Relaxed structures from a DFT study of acac adsorbed on Al/Co-terminated CoAl(110)

They can include metastable forms and reference structures, such as a clean host or a free molecule. Learned potentials proposed many of the starting structures, and made any amorphous part.

A slab (Al32C5Co32H7O2), relaxed in rev-vdW-DF2 with the first 32 atoms held:
78
Lattice="9.8332 0 0 -3.2777 9.2708 0 0 0 22.5" pbc="T T F"
Al 0 0 6
Co 2.458 0 6
Al 4.917 0 6
Co 7.375 0 6
Co -0.819 2.318 6
Al 1.639 2.318 6
Co 4.097 2.318 6
Al 6.555 2.318 6
Al -1.639 4.635 6
Co 0.819 4.635 6
Al 3.278 4.635 6
Co 5.736 4.635 6
Co -2.458 6.953 6
Al 0 6.953 6
Co 2.458 6.953 6
Al 4.917 6.953 6
Co 0.819 1.159 8.007
Al 3.278 1.159 8.007
Co 5.736 1.159 8.007
Al 8.194 1.159 8.007
Al 0 3.477 8.007
Co 2.458 3.477 8.007
Al 4.917 3.477 8.007
Co 7.375 3.477 8.007
Co -0.819 5.794 8.007
Al 1.639 5.794 8.007
Co 4.097 5.794 8.007
Al 6.555 5.794 8.007
Al -1.639 8.112 8.007
Co 0.819 8.112 8.007
Al 3.278 8.112 8.007
Co 5.736 8.112 8.007
Al 0.015 0.01 9.972
Co 7.362 0.019 10.019
Co -0.821 2.321 9.986
Al 1.64 2.31 10.008
Al 6.563 2.333 10.02
Co 0.806 4.619 9.963
Al 3.283 4.632 10.004
Co 5.723 4.645 10.013
Al 8.188 4.633 9.991
Co -2.448 6.949 9.99
Al -0.003 6.944 10.021
Co 2.465 6.96 10.035
Al 4.927 6.954 10.031
Al 1.627 9.243 10.042
Co -0.794 9.255 10.022
Co 4.123 2.296 10.05
Co 0.814 1.115 11.924
Co 2.435 3.5 11.899
Co 7.403 3.51 11.925
Co -0.854 5.737 11.921
Co 5.859 8.165 11.885
Co 5.77 1.069 11.994
Al 1.595 5.749 11.99
Co 4.12 5.746 11.982
Al 8.231 1.185 12.112
Al 0.01 3.432 12.139
Al 4.932 3.477 12.136
Al 6.563 5.814 12.149
Co 0.846 8.05 12.085
Al -1.588 8.087 12.135
Al 3.456 8.129 12.099
Al 3.197 1.175 12.151
O 4.569 1.705 13.452
O 3.163 7.233 13.673
C 5.347 0.619 13.888
C 1.791 7.354 13.926
C 1.224 8.67 13.984
H 1.574 5.28 14.581
H 0.341 8.78 14.632
H 6.82 1.885 14.832
C 1.276 6.297 14.88
C 6.29 0.94 15.018
H 0.181 6.331 14.963
H 7.025 0.131 15.137
H 1.728 6.491 15.869
H 5.72 1.029 15.961

A slab (Al32C5Co32H7O2), relaxed in rev-vdW-DF2 with the first 32 atoms held:
78
Lattice="9.8332 0 0 -3.2777 9.2708 0 0 0 22.5" pbc="T T F"
Al 0 0 6
Co 2.458 0 6
Al 4.917 0 6
Co 7.375 0 6
Co -0.819 2.318 6
Al 1.639 2.318 6
Co 4.097 2.318 6
Al 6.555 2.318 6
Al -1.639 4.635 6
Co 0.819 4.635 6
Al 3.278 4.635 6
Co 5.736 4.635 6
Co -2.458 6.953 6
Al 0 6.953 6
Co 2.458 6.953 6
Al 4.917 6.953 6
Co 0.819 1.159 8.007
Al 3.278 1.159 8.007
Co 5.736 1.159 8.007
Al 8.194 1.159 8.007
Al 0 3.477 8.007
Co 2.458 3.477 8.007
Al 4.917 3.477 8.007
Co 7.375 3.477 8.007
Co -0.819 5.794 8.007
Al 1.639 5.794 8.007
Co 4.097 5.794 8.007
Al 6.555 5.794 8.007
Al -1.639 8.112 8.007
Co 0.819 8.112 8.007
Al 3.278 8.112 8.007
Co 5.736 8.112 8.007
Co 2.448 0.014 9.994
Al 4.911 0.007 10.003
Co -0.814 2.3 9.99
Al 1.63 2.318 10.034
Co 4.07 2.333 10.021
Al 6.562 2.311 9.993
Al -1.63 4.626 9.997
Co 0.844 4.633 10.043
Al 3.264 4.632 10.011
Co 5.734 4.657 10.02
Co 2.466 6.941 10.006
Co 7.36 6.946 10.019
Al -0.002 6.967 9.991
Al 4.927 6.959 10.005
Co 4.115 9.261 10.005
Al 6.553 9.258 10.041
Co 5.737 1.174 11.922
Co 7.384 3.448 11.913
Co -0.807 5.817 11.884
Co 0.793 8.133 11.921
Co 0.816 1.155 11.96
Al 4.986 3.47 12.026
Co 4.067 5.833 11.952
Co 5.647 8.061 12.017
Al 8.186 1.137 12.139
Al 3.292 1.163 12.126
Al -0.047 3.474 12.071
Co 2.506 3.506 12.066
Al -1.63 8.119 12.099
Al 3.187 8.145 12.063
Al 6.68 5.749 12.205
Al 1.585 5.873 12.198
O 1.864 4.627 13.644
O 5.813 6.709 13.614
C 4.293 4.849 13.76
C 4.481 6.299 13.844
C 3.054 4.076 13.99
H 5.189 4.287 14.102
H 3.825 8.179 14.723
C 3.785 7.095 14.919
H 2.112 2.453 15.043
H 2.732 6.797 15.017
C 2.998 3.096 15.129
H 3.899 2.465 15.151
H 4.297 6.911 15.88
H 2.946 3.649 16.085

A slab (Al32C5Co32H7O2), relaxed in rev-vdW-DF2 with the first 32 atoms held:
78
Lattice="9.8332 0 0 -3.2777 9.2708 0 0 0 22.5" pbc="T T F"
Al 0 0 6
Co 2.458 0 6
Al 4.917 0 6
Co 7.375 0 6
Co -0.819 2.318 6
Al 1.639 2.318 6
Co 4.097 2.318 6
Al 6.555 2.318 6
Al -1.639 4.635 6
Co 0.819 4.635 6
Al 3.278 4.635 6
Co 5.736 4.635 6
Co -2.458 6.953 6
Al 0 6.953 6
Co 2.458 6.953 6
Al 4.917 6.953 6
Co 0.819 1.159 8.007
Al 3.278 1.159 8.007
Co 5.736 1.159 8.007
Al 8.194 1.159 8.007
Al 0 3.477 8.007
Co 2.458 3.477 8.007
Al 4.917 3.477 8.007
Co 7.375 3.477 8.007
Co -0.819 5.794 8.007
Al 1.639 5.794 8.007
Co 4.097 5.794 8.007
Al 6.555 5.794 8.007
Al -1.639 8.112 8.007
Co 0.819 8.112 8.007
Al 3.278 8.112 8.007
Co 5.736 8.112 8.007
Al 1.645 2.325 9.982
Co 4.123 2.303 10.01
Co 0.802 4.632 10.006
Al 3.26 4.643 10.003
Co 5.729 4.643 9.983
Al 8.182 4.629 10.041
Co -2.453 6.949 9.976
Al -0.005 6.945 10.008
Co 2.447 6.954 9.995
Al 4.904 6.963 9.987
Al -3.276 9.268 9.989
Co -0.81 9.263 9.979
Al 1.637 9.257 10.017
Co 7.36 0.036 10.061
Al 6.581 2.348 10.052
Co 9.006 2.315 10.088
Co 0.925 1.116 11.864
Co 2.413 3.474 11.915
Co -0.815 5.797 11.938
Co 4.067 5.836 11.921
Co 0.802 8.084 11.931
Co 5.751 8.103 11.88
Co 5.689 1.228 11.99
Al 3.286 1.163 12.103
Al 4.804 3.56 12.061
Co 7.202 3.632 12.106
Al 6.511 5.867 12.09
Al -1.637 8.098 12.13
Al 3.278 8.102 12.128
Al -0.012 3.435 12.187
Al 1.632 5.784 12.156
Al 8.34 1.11 12.292
O 6.884 0.59 13.456
O 8.94 2.381 13.655
C 6.014 1.558 13.932
C 7.929 3.339 13.945
C 6.551 2.925 13.981
H 5.9 3.605 14.545
H -0.538 4.905 14.606
H 4.693 0.099 14.799
C -1.448 4.381 14.94
C 5.093 1.097 15.028
H 7.603 5.135 15.102
H 4.252 1.795 15.15
H -1.223 3.883 15.901
H 5.646 1.053 15.984

A slab (Al32C5Co32H7O2), relaxed in rev-vdW-DF2 with the first 32 atoms held:
78
Lattice="9.8332 0 0 -3.2777 9.2708 0 0 0 22.5" pbc="T T F"
Al 0 0 6
Co 2.458 0 6
Al 4.917 0 6
Co 7.375 0 6
Co -0.819 2.318 6
Al 1.639 2.318 6
Co 4.097 2.318 6
Al 6.555 2.318 6
Al -1.639 4.635 6
Co 0.819 4.635 6
Al 3.278 4.635 6
Co 5.736 4.635 6
Co -2.458 6.953 6
Al 0 6.953 6
Co 2.458 6.953 6
Al 4.917 6.953 6
Co 0.819 1.159 8.007
Al 3.278 1.159 8.007
Co 5.736 1.159 8.007
Al 8.194 1.159 8.007
Al 0 3.477 8.007
Co 2.458 3.477 8.007
Al 4.917 3.477 8.007
Co 7.375 3.477 8.007
Co -0.819 5.794 8.007
Al 1.639 5.794 8.007
Co 4.097 5.794 8.007
Al 6.555 5.794 8.007
Al -1.639 8.112 8.007
Co 0.819 8.112 8.007
Al 3.278 8.112 8.007
Co 5.736 8.112 8.007
Co 7.374 0.015 10.011
Al 1.653 2.308 9.985
Co 4.119 2.308 9.978
Al -1.627 4.626 10.02
Al 3.279 4.642 9.974
Co 5.742 4.641 9.976
Co 2.444 6.95 10.011
Co 7.372 6.946 9.977
Al 4.895 6.969 10.004
Co -0.803 9.253 9.978
Al 1.647 9.265 10.014
Al 6.55 9.267 9.974
Co -0.805 2.33 10.084
Al 6.575 2.331 10.053
Co 0.812 4.618 10.084
Al -0.006 6.931 10.053
Co 0.902 1.064 11.854
Co 5.752 1.137 11.944
Co 2.574 3.431 11.854
Co 4.029 5.782 11.915
Co 0.845 8.105 11.944
Co 5.725 8.181 11.915
Al 6.412 5.896 12.049
Al 3.313 1.134 12.132
Al 4.922 3.482 12.109
Co 7.273 3.632 12.052
Co -0.999 5.838 12.051
Al -1.641 8.104 12.11
Al 8.223 1.207 12.219
Al 1.604 5.751 12.219
Al 3.289 8.104 12.174
Al 0.18 3.348 12.291
O 8.921 2.449 13.622
O 0.659 4.68 13.619
C 7.809 3.288 13.908
C 8.051 4.732 13.878
C -0.504 5.446 13.908
H 7.268 5.285 14.414
H 6.6 1.715 14.767
H 0.576 7.107 14.772
C 6.935 2.736 15.005
C -0.275 6.451 15.009
H 6.043 3.363 15.151
H -1.163 7.082 15.156
H 7.507 2.707 15.951
H -0.057 5.918 15.953

A slab (Al32C5Co32H7O2), relaxed in rev-vdW-DF2 with the first 32 atoms held:
78
Lattice="9.8332 0 0 -3.2777 9.2708 0 0 0 22.5" pbc="T T F"
Al 0 0 6
Co 2.458 0 6
Al 4.917 0 6
Co 7.375 0 6
Co -0.819 2.318 6
Al 1.639 2.318 6
Co 4.097 2.318 6
Al 6.555 2.318 6
Al -1.639 4.635 6
Co 0.819 4.635 6
Al 3.278 4.635 6
Co 5.736 4.635 6
Co -2.458 6.953 6
Al 0 6.953 6
Co 2.458 6.953 6
Al 4.917 6.953 6
Co 0.819 1.159 8.007
Al 3.278 1.159 8.007
Co 5.736 1.159 8.007
Al 8.194 1.159 8.007
Al 0 3.477 8.007
Co 2.458 3.477 8.007
Al 4.917 3.477 8.007
Co 7.375 3.477 8.007
Co -0.819 5.794 8.007
Al 1.639 5.794 8.007
Co 4.097 5.794 8.007
Al 6.555 5.794 8.007
Al -1.639 8.112 8.007
Co 0.819 8.112 8.007
Al 3.278 8.112 8.007
Co 5.736 8.112 8.007
Al 0.007 0 10.034
Co 2.466 0.005 9.986
Al 1.648 2.337 9.969
Co 4.115 2.299 10.005
Al 6.557 2.308 10.035
Co 9.004 2.309 10.035
Al 3.272 4.635 10.007
Co 5.749 4.622 10.007
Al 8.191 4.634 10.039
Co 0.814 4.651 9.983
Co 2.442 6.941 9.968
Al -0.016 6.953 9.994
Al 4.913 6.953 10.016
Co 7.354 6.961 10.012
Al 1.635 9.27 10.015
Co 7.383 0.033 10.082
Co 0.903 1.242 11.876
Co 2.438 3.464 11.925
Co -0.805 5.838 11.941
Co 4.071 5.795 11.929
Co 0.771 8.079 11.915
Co 7.277 3.464 11.99
Al 3.202 8.072 11.962
Co 5.77 8.066 11.99
Al 3.285 1.16 12.12
Co 5.717 1.193 12.109
Al 0.023 3.536 12.077
Al 4.823 3.505 12.069
Al 6.557 5.777 12.115
Al -1.633 8.146 12.116
Al 1.637 5.777 12.152
Al 8.384 1.178 12.268
O 7.655 2.353 13.61
O 5.203 9.121 13.708
C 6.365 1.903 13.88
C 6.211 0.431 14.055
C 4.056 8.857 14.295
H 5.298 0.125 14.572
H 5.692 3.802 14.689
C 5.666 2.731 14.941
H 4.64 6.889 14.897
H 4.619 2.424 15.064
C 4.006 7.714 15.253
H 2.978 7.352 15.394
H 6.195 2.598 15.901
H 4.392 8.052 16.232
